Relaxed structures: P-43m Cu3NbSe4(100) on Pnma SrHfO3(101)

2 cells of Cu3NbSe4(100) on 1 of SrHfO3(101), with [011] along [010]; the film is strained by +2.6% and +2.5% in the plane and −0.9% along its normal. The learned potential PET-MAD placed the film on the substrate, for up to three pairs of terminations. DFT then relaxed up to 6 Å on each side of the interface, with the rest of the substrate held and the rest of the film rigid, and the same atoms of each slab alone.

The interface (24 Cu, 20 Hf, 8 Nb, 60 O, 32 Se and 20 Sr atoms), relaxed in r2SCAN+rVV10:
164
Lattice="8.1463 0 0 0 8.1603 0 0 0 56" pbc="T T F"
O 6.111 3.982 6.947
O 2.037 0.073 7.07
O 0.072 6.059 7.091
O 4.006 6.058 7.091
Hf 4.13 4.045 7.296
Hf 8.091 4.046 7.296
Hf 0.029 8.074 7.319
Hf 4.044 8.074 7.318
O 4.126 1.976 7.509
O 8.099 1.977 7.511
O 2.039 3.952 7.461
O 6.112 8.07 7.5
Sr 2.036 5.99 9.031
Sr 2.036 1.947 9.057
Sr 6.109 2.038 9.144
O 4.376 4.257 9.236
O 7.848 4.259 9.237
Sr 6.109 6.175 9.238
O 0.27 7.828 9.253
O 3.805 7.829 9.252
O 6.11 0.182 10.923
O 0.314 1.991 11.03
O 3.76 1.991 11.029
O 2.037 4.387 11.037
Hf 4.076 4.023 11.289
Hf 8.142 4.024 11.289
Hf 4.075 8.119 11.293
Hf 8.142 8.12 11.293
O 6.11 3.697 11.501
O 4.364 6.071 11.536
O 7.855 6.071 11.536
O 2.037 7.889 11.613
Sr 2.037 1.918 13.198
Sr 2.037 5.955 13.241
O 4.364 0.214 13.319
O 7.855 0.214 13.319
O 0.291 3.779 13.319
O 3.782 3.779 13.319
Sr 6.11 2.075 13.44
Sr 6.11 6.198 13.398
O 6.11 4.264 15.025
O 2.037 0.296 15.137
O 0.291 6.082 15.102
O 3.782 6.082 15.102
Hf 0 4.043 15.359
Hf 4.073 4.043 15.359
Hf 0 8.123 15.359
Hf 4.073 8.123 15.359
O 4.364 2.003 15.617
O 7.855 2.003 15.617
O 6.11 7.789 15.581
O 2.037 3.822 15.693
Sr 2.037 1.888 17.321
Sr 2.037 6.01 17.278
O 4.364 4.306 17.399
O 7.855 4.306 17.399
O 0.291 7.872 17.399
O 3.782 7.872 17.399
Sr 6.11 2.13 17.478
Sr 6.11 6.168 17.52
O 6.11 0.196 19.105
O 0.291 2.014 19.182
O 3.782 2.014 19.182
O 2.037 4.389 19.217
Hf 0 4.055 19.439
Hf 4.073 4.055 19.439
Hf 0 8.135 19.439
Hf 4.073 8.135 19.439
O 6.11 3.722 19.661
O 4.364 6.096 19.697
O 7.855 6.096 19.697
O 2.037 7.914 19.773
Sr 2.032 1.949 21.333
Sr 2.038 5.966 21.374
O 4.364 0.246 21.491
O 7.844 0.245 21.475
O 0.304 3.795 21.47
O 3.783 3.809 21.483
Sr 6.116 6.216 21.532
Sr 6.112 2.121 21.602
O 6.114 4.308 23.18
O 2.037 0.389 23.305
O 0.348 6.103 23.256
O 3.693 6.121 23.296
Hf 0.01 4.075 23.529
Hf 4.076 8.152 23.508
Hf 4.063 4.086 23.572
Hf 8.12 8.131 23.55
O 6.092 7.717 23.712
O 4.416 2.023 23.82
O 7.811 2.026 23.797
O 2.037 3.781 23.892
Sr 1.915 1.79 25.359
Sr 1.964 6.01 25.398
O 7.85 4.324 25.522
O 4.457 4.351 25.536
O 0.314 7.915 25.532
Sr 6.125 2.485 25.587
Sr 6.192 6.116 25.583
O 3.737 7.926 25.581
Cu 4.072 0.142 27.326
Se 6.079 0.412 28.529
Se 2.075 4.526 28.543
Se 2.053 0.436 28.61
Se 6.066 4.519 28.604
Nb 0.012 4.527 29.845
Nb 4.08 0.459 29.98
Cu 2.082 2.535 29.954
Cu 6.1 2.51 29.961
Cu 2.08 6.513 29.96
Cu 6.087 6.522 29.977
Se 0.02 2.524 31.279
Se 0.014 6.522 31.288
Se 4.095 2.481 31.357
Se 4.084 6.601 31.367
Cu 4.086 0.465 32.734
Cu 0.011 4.523 32.674
Se 2.073 0.444 34.097
Se 6.098 0.455 34.096
Se 2.025 4.535 34.096
Se 6.146 4.524 34.097
Nb 4.086 0.446 35.488
Cu 2.052 2.489 35.482
Cu 6.119 2.489 35.495
Nb 0.013 4.526 35.488
Cu 2.046 6.569 35.495
Cu 6.125 6.569 35.482
Se 0.016 2.511 36.878
Se 4.078 2.462 36.88
Se 0.005 6.542 36.88
Se 4.089 6.591 36.878
Cu 4.083 0.447 38.272
Cu 0.01 4.527 38.272
Se 2.073 0.444 39.668
Se 6.098 0.455 39.667
Se 2.025 4.535 39.667
Se 6.146 4.524 39.668
Nb 4.086 0.446 41.059
Cu 2.052 2.489 41.053
Cu 6.119 2.489 41.067
Nb 0.013 4.526 41.059
Cu 2.046 6.569 41.067
Cu 6.125 6.569 41.053
Se 0.016 2.511 42.449
Se 4.089 6.591 42.449
Se 4.078 2.462 42.451
Se 0.005 6.542 42.451
Cu 4.083 0.447 43.843
Cu 0.01 4.527 43.843
Se 2.028 4.526 45.197
Se 6.145 4.525 45.202
Se 2.088 0.446 45.265
Se 6.083 0.445 45.263
Cu 2.101 2.514 46.602
Cu 6.079 2.508 46.605
Nb 0.015 4.526 46.562
Cu 2.102 6.539 46.605
Cu 6.075 6.541 46.601
Nb 4.087 0.446 46.707
Se 0.015 2.485 47.987
Se 4.087 2.505 47.989
Se 4.087 6.547 47.991
Se 0.011 6.571 47.98
Cu 8.145 4.531 49.127

The strained slab of P-43m Cu3NbSe4(100) alone (24 Cu, 8 Nb and 32 Se atoms), relaxed in r2SCAN+rVV10:
64
Lattice="8.1463 0 0 0 8.1603 0 0 0 35.84" pbc="T T F"
Cu 4.092 0.434 7.069
Se 2.057 0.435 8.204
Se 6.128 0.436 8.205
Se 2.075 4.516 8.198
Se 6.107 4.516 8.199
Nb 0.019 4.516 9.482
Nb 4.092 0.436 9.638
Cu 2.091 2.526 9.589
Cu 6.093 2.527 9.591
Cu 2.091 6.505 9.591
Cu 6.094 6.506 9.592
Se 0.019 2.511 10.922
Se 0.019 6.523 10.922
Se 4.091 2.46 11.001
Se 4.093 6.574 11.003
Cu 0.02 4.517 12.313
Cu 4.093 0.438 12.369
Se 2.08 0.435 13.736
Se 6.106 0.445 13.735
Se 2.032 4.525 13.735
Se 6.154 4.515 13.736
Nb 4.093 0.436 15.127
Cu 2.059 2.479 15.121
Cu 6.126 2.479 15.134
Nb 0.02 4.517 15.127
Cu 2.053 6.56 15.134
Cu 6.132 6.559 15.121
Se 0.024 2.502 16.517
Se 4.085 2.453 16.518
Se 0.012 6.533 16.518
Se 4.097 6.582 16.517
Cu 4.09 0.438 17.911
Cu 0.017 4.518 17.911
Se 2.08 0.435 19.307
Se 6.106 0.445 19.306
Se 2.032 4.525 19.306
Se 6.154 4.515 19.307
Nb 4.093 0.436 20.698
Cu 2.059 2.479 20.692
Cu 6.126 2.479 20.705
Nb 0.02 4.517 20.698
Cu 2.053 6.56 20.705
Cu 6.132 6.559 20.692
Se 0.024 2.502 22.088
Se 4.085 2.453 22.09
Se 0.012 6.533 22.09
Se 4.097 6.582 22.088
Cu 4.09 0.438 23.482
Cu 0.017 4.518 23.482
Se 2.035 4.516 24.835
Se 6.152 4.515 24.841
Se 2.095 0.437 24.904
Se 6.09 0.436 24.901
Cu 2.108 2.504 26.241
Cu 6.087 2.499 26.244
Nb 0.022 4.516 26.201
Cu 2.109 6.53 26.244
Cu 6.082 6.532 26.24
Nb 4.094 0.437 26.346
Se 0.023 2.476 27.626
Se 4.095 2.496 27.628
Se 4.095 6.538 27.63
Se 0.018 6.561 27.619
Cu 0.006 4.521 28.766

The interface (24 Cu, 20 Hf, 8 Nb, 60 O, 32 Se and 20 Sr atoms), relaxed in r2SCAN+rVV10:
164
Lattice="8.1463 0 0 0 8.1603 0 0 0 56" pbc="T T F"
O 0.35 7.925 7.046
O 3.724 7.921 7.047
Sr 2.037 1.662 7.127
O 4.404 4.155 7.064
O 7.814 4.157 7.064
Sr 6.114 2.28 7.232
Sr 2.039 6.154 7.15
Sr 6.109 6.026 7.267
O 6.109 0.256 8.704
O 0.375 1.985 8.892
O 3.699 1.984 8.89
O 2.037 4.456 8.91
Hf 0.017 4.028 9.063
Hf 4.056 4.027 9.063
Hf 4.098 8.105 9.05
Hf 8.12 8.104 9.05
O 6.11 3.628 9.326
O 4.446 6.067 9.29
O 7.775 6.067 9.289
O 2.037 7.806 9.38
Sr 2.037 1.916 11.025
O 4.371 0.189 11.134
O 7.851 0.189 11.135
O 0.295 3.792 11.148
O 3.781 3.791 11.148
Sr 2.037 5.955 11.09
Sr 6.11 6.191 11.232
Sr 6.111 2.067 11.273
O 6.11 4.264 12.843
O 0.291 6.082 12.92
O 3.782 6.082 12.92
O 2.037 0.296 12.955
Hf 0 4.043 13.177
Hf 4.073 4.043 13.177
Hf 0 8.123 13.177
Hf 4.073 8.123 13.177
O 4.364 2.003 13.435
O 7.855 2.003 13.435
O 6.11 7.789 13.4
O 2.037 3.822 13.512
Sr 2.037 1.888 15.139
Sr 2.037 6.01 15.097
O 4.364 4.306 15.217
O 7.855 4.306 15.217
O 0.291 7.872 15.218
O 3.782 7.872 15.218
Sr 6.11 2.13 15.296
Sr 6.11 6.168 15.338
O 6.11 0.196 16.923
O 0.291 2.014 17
O 3.782 2.014 17
O 2.037 4.389 17.035
Hf 0 4.055 17.258
Hf 4.073 4.055 17.258
Hf 0 8.135 17.258
Hf 4.073 8.135 17.258
O 6.11 3.722 17.48
O 4.364 6.096 17.515
O 7.855 6.096 17.515
O 2.037 7.914 17.592
Sr 2.037 1.943 19.177
Sr 2.037 5.981 19.219
O 4.364 0.239 19.297
O 7.855 0.239 19.297
O 0.291 3.804 19.298
O 3.782 3.804 19.298
Sr 6.11 2.1 19.419
Sr 6.11 6.223 19.376
O 6.11 4.301 20.967
O 0.317 6.11 21.092
O 3.756 6.11 21.092
O 2.037 0.33 21.16
Hf 0.004 4.059 21.319
Hf 4.069 4.059 21.319
Hf 4.082 8.156 21.33
Hf 8.137 8.156 21.33
O 6.11 7.781 21.542
O 4.398 2.029 21.58
O 7.822 2.029 21.58
O 2.037 3.821 21.688
Sr 2.037 6.105 23.311
Sr 2.037 1.901 23.439
O 4.388 4.338 23.355
O 7.832 4.338 23.355
O 0.206 7.933 23.392
O 3.867 7.933 23.392
Sr 6.11 2.051 23.546
Sr 6.11 6.216 23.576
O 2.037 4.149 24.974
O 0.074 2.049 25.145
O 3.999 2.049 25.145
O 6.11 0.083 25.173
Hf 0.048 4.105 25.264
Hf 4.026 4.105 25.264
Hf 0.031 8.134 25.384
Hf 4.042 8.134 25.384
O 6.11 3.928 25.482
O 4.178 6.103 25.545
O 8.041 6.103 25.545
O 2.037 8.126 25.484
Cu 6.109 4.029 27.323
Se 4.14 0.044 28.457
Se 8.078 0.043 28.457
Se 4.082 4.096 28.508
Se 8.136 4.097 28.509
Nb 2.036 0.036 29.701
Cu 4.113 6.2 29.828
Cu 8.105 6.201 29.829
Cu 4.112 2.023 29.859
Cu 8.106 2.023 29.858
Nb 6.109 4.109 29.916
Se 2.036 6.201 31.144
Se 2.036 2.015 31.168
Se 6.109 2.083 31.287
Se 6.109 6.148 31.265
Cu 2.036 0.022 32.554
Cu 6.109 4.121 32.643
Se 0.024 0.025 33.992
Se 4.049 0.036 33.991
Se 4.097 4.106 33.992
Se 8.122 4.116 33.991
Nb 2.037 0.027 35.383
Cu 0.002 2.07 35.377
Cu 4.069 2.07 35.391
Nb 6.11 4.107 35.383
Cu 4.075 6.15 35.377
Cu 8.143 6.15 35.391
Se 2.028 2.043 36.775
Se 6.113 2.092 36.773
Se 6.101 6.123 36.775
Se 2.04 6.172 36.773
Cu 2.034 0.028 38.167
Cu 6.107 4.108 38.167
Se 0.024 0.025 39.563
Se 4.049 0.036 39.562
Se 4.097 4.106 39.563
Se 8.122 4.116 39.562
Cu 0.002 2.07 40.948
Cu 4.075 6.15 40.948
Nb 2.037 0.027 40.955
Cu 4.069 2.07 40.962
Nb 6.11 4.107 40.955
Cu 8.143 6.15 40.962
Se 2.028 2.043 42.346
Se 6.113 2.092 42.344
Se 6.101 6.123 42.346
Se 2.04 6.172 42.344
Cu 2.034 0.028 43.739
Cu 6.107 4.108 43.739
Se 0.022 0.026 45.097
Se 4.051 0.027 45.092
Se 4.112 4.107 45.16
Se 8.106 4.106 45.158
Nb 2.038 0.027 46.458
Cu 4.126 2.04 46.5
Cu 8.098 2.042 46.497
Cu 4.125 6.175 46.497
Cu 8.103 6.169 46.501
Nb 6.11 4.107 46.602
Se 6.111 2.048 47.886
Se 2.034 2.071 47.875
Se 2.039 6.147 47.882
Se 6.111 6.166 47.885
Cu 2.023 0.032 49.023
